Relaxed surfaces of Cd2MgBeTe4 (I-4)

Miller indices refer to the conventional cell with roughly a = 6.3 Å, c = 12.4 Å. A slab's termination, or an adsorbate's site, needn't be the most stable one. Unless it was free, the lattice is the bulk crystal's, which may come from another functional.

A (110) slab (3 Be, 6 Cd, 3 Mg and 12 Te atoms), relaxed in PBEsol with the first 8 atoms held:
24
Lattice="7.6418 0 0 -2.5373 7.2082 0 0 0 25.6649" pbc="T T F"
Cd 3.821 0 11.624
Te 4.056 2.816 11.642
Be -1.269 3.604 11.624
Te -1.295 6.051 11.606
Te -0.087 2.789 13.606
Cd 0 0 13.832
Mg 2.552 3.604 13.832
Te 2.445 6.364 14.059
Te 3.698 2.468 6.99
Te -1.093 6.48 6.999
Cd 5.989 3.857 7.742
Be 3.483 0.225 7.783
Te 2.511 6.371 9.218
Cd 2.599 3.553 9.323
Mg -2.457 7.182 9.31
Te -0.055 2.72 9.71
Te 3.829 2.447 16.009
Te -1.021 6.39 16.044
Cd -1.202 3.56 16.106
Be 1.307 7.193 16.094
Mg 7.289 0.292 17.695
Cd 2.15 3.812 17.706
Te 2.276 6.502 18.196
Te -0.222 2.827 18.624

A (110) slab (6 Be, 12 Cd, 6 Mg and 24 Te atoms), relaxed in PBEsol:
48
Lattice="8.8326 0 0 0 12.4728 0 0 0 27.6289" pbc="T T F"
Te 2.343 8.254 7.039
Te 6.231 2.111 7.126
Cd 7.65 0.166 8.087
Mg 2.085 6.089 8.441
Te 4.237 10.949 9.011
Be 2.624 9.16 9.13
Te 8.677 4.5 9.165
Be 6.37 3.056 9.252
Te 4.419 4.652 9.356
Te 0.167 10.724 9.376
Cd 6.472 9.682 9.88
Cd 2.134 3.28 10.138
Te 6.58 1.763 11.343
Te 2.251 7.976 11.302
Cd 4.507 12.315 11.398
Cd 0.116 6.108 11.453
Mg 8.666 12.392 11.586
Mg 4.337 6.163 11.676
Te 6.646 7.722 11.808
Te 2.183 1.355 12.032
Te 4.71 10.71 13.737
Cd 6.614 3.146 13.823
Te 0.273 4.495 13.792
Be 6.645 9.19 13.755
Cd 2.219 9.383 13.806
Te 8.559 10.731 13.837
Be 2.187 2.953 13.874
Te 4.123 4.473 13.892
Te 6.649 7.591 15.597
Te 2.186 1.485 15.82
Mg 0.166 6.156 16.043
Mg 4.495 12.399 15.953
Cd 4.326 6.079 16.231
Cd 8.717 12.344 16.176
Te 6.582 1.74 16.327
Te 2.252 8 16.286
Cd 6.699 9.517 17.491
Cd 2.36 3.445 17.749
Te 8.666 4.487 18.253
Te 4.414 10.888 18.273
Be 2.463 9.293 18.377
Be 6.208 2.923 18.499
Te 0.156 10.737 18.464
Te 4.596 4.712 18.618
Mg 6.748 12.325 19.188
Cd 1.182 6.402 19.542
Te 2.601 8.347 20.503
Te 6.49 2.017 20.59

A (102) slab (5 Be, 10 Cd, 5 Mg and 20 Te atoms), relaxed in PBEsol with the first 8 atoms held:
40
Lattice="6.2456 0 0 0 17.6522 0 0 0 23.6072" pbc="T T F"
Te 1.389 0.007 11.603
Cd 3.123 2.197 11.795
Te 1.709 4.613 11.76
Be 3.123 6.61 11.795
Te 1.734 8.625 11.812
Mg 3.123 11.023 11.795
Cd 3.123 15.436 11.795
Te 1.414 13.195 12.004
Te 1.415 4.436 7.029
Te 1.514 9.117 7.164
Te 1.633 13.002 7.2
Te 1.142 17.609 7.405
Cd 2.646 6.73 7.887
Cd 2.683 2.175 7.97
Be 2.674 11.024 7.962
Mg 2.661 15.414 7.951
Te 4.532 11.045 9.428
Mg 0.092 4.421 9.461
Cd 0.032 8.817 9.531
Cd 0.069 13.227 9.502
Be 0.013 17.635 9.541
Te 4.901 2.027 9.622
Te 4.847 15.625 9.57
Te 4.591 6.573 9.826
Te 4.567 6.637 13.785
Te 4.87 11.197 13.954
Be 0.002 13.231 14.047
Te 4.881 15.266 13.993
Mg 0.061 0.003 14.088
Cd 0.03 4.404 14.054
Cd 0.108 8.8 14.13
Te 4.551 2.161 14.184
Be 2.667 2.207 15.617
Cd 2.677 11.034 15.642
Cd 2.673 15.474 15.623
Mg 2.652 6.504 15.718
Te 1.144 13.262 16.179
Te 1.607 0.237 16.374
Te 1.524 4.122 16.411
Te 1.419 8.77 16.593

A (001) slab (3 Be, 6 Cd, 3 Mg and 12 Te atoms), relaxed in PBEsol with the first 14 atoms held:
24
Lattice="6.2456 0 0 0 6.2456 0 0 0 33.0892" pbc="T T F"
Te 1.389 1.709 11.991
Te 4.857 4.537 11.991
Cd 3.123 0 13.426
Be 0 3.123 13.426
Te 4.832 1.734 14.862
Te 1.414 4.512 14.862
Cd 0 0 16.545
Mg 3.123 3.123 16.545
Te 1.734 1.414 18.227
Te 4.512 4.832 18.227
Be 3.123 0 19.663
Cd 0 3.123 19.663
Te 4.537 1.389 21.098
Te 1.709 4.857 21.098
Te 4.398 1.253 8.586
Cd 0 3.123 8.564
Te 1.847 4.993 8.586
Mg 0 0 10.291
Cd 3.123 3.123 10.299
Mg 0 0 22.797
Cd 3.123 3.123 22.78
Be 0 3.123 24.427
Te 1.567 1.54 24.543
Te 4.679 4.706 24.543

A (103) slab (6 Be, 12 Cd, 6 Mg and 24 Te atoms), relaxed in PBEsol with the first 18 atoms held:
48
Lattice="11.6795 0 0 3.3398 12.0364 0 0 0 24.7627" pbc="T T F"
Mg 10 0.466 10.651
Mg 11.67 6.484 10.651
Te 0.79 1.554 11.282
Te 2.46 7.573 11.282
Cd 4.16 5.327 11.516
Cd 5.83 11.345 11.516
Te 5.091 0.387 11.764
Te 6.761 6.405 11.764
Cd 8.33 4.17 12.381
Cd 10 10.188 12.381
Te 10.997 4.897 12.821
Te 12.667 10.916 12.821
Be 12.5 3.013 13.247
Be 14.17 9.031 13.247
Te 3.092 3.824 13.658
Te 4.762 9.842 13.658
Mg 4.99 1.856 14.112
Mg 6.66 7.874 14.112
Te 5.685 0.143 7.64
Te 7.468 6.711 7.607
Mg 8.197 9.503 7.845
Te 13.559 11.263 8.148
Te 11.776 5.151 8.22
Cd 9.087 4.669 8.617
Cd 10.994 10.626 8.708
Te 4.467 3.676 9.202
Cd 3.204 9.237 9.295
Cd 1.775 3.329 9.383
Te 5.912 9.628 9.355
Be 5.672 1.608 9.703
Be 7.281 7.658 9.789
Te 8.056 2.471 10.097
Te 9.763 8.496 10.206
Te 7.419 3.06 14.727
Te 9.192 9.03 14.81
Cd 9.3 0.981 15.107
Cd 11.033 6.331 15.225
Te 13.553 7.713 15.239
Cd 1.845 0.017 15.265
Te 11.794 2.108 15.397
Cd 3.926 5.756 15.384
Mg 11.857 9.77 15.452
Be 9.304 11.086 16.104
Be 7.884 4.928 16.167
Te 4.238 0.562 16.458
Te 6.205 6.566 16.528
Te 11.325 11.659 17.217
Te 9.79 5.348 17.375
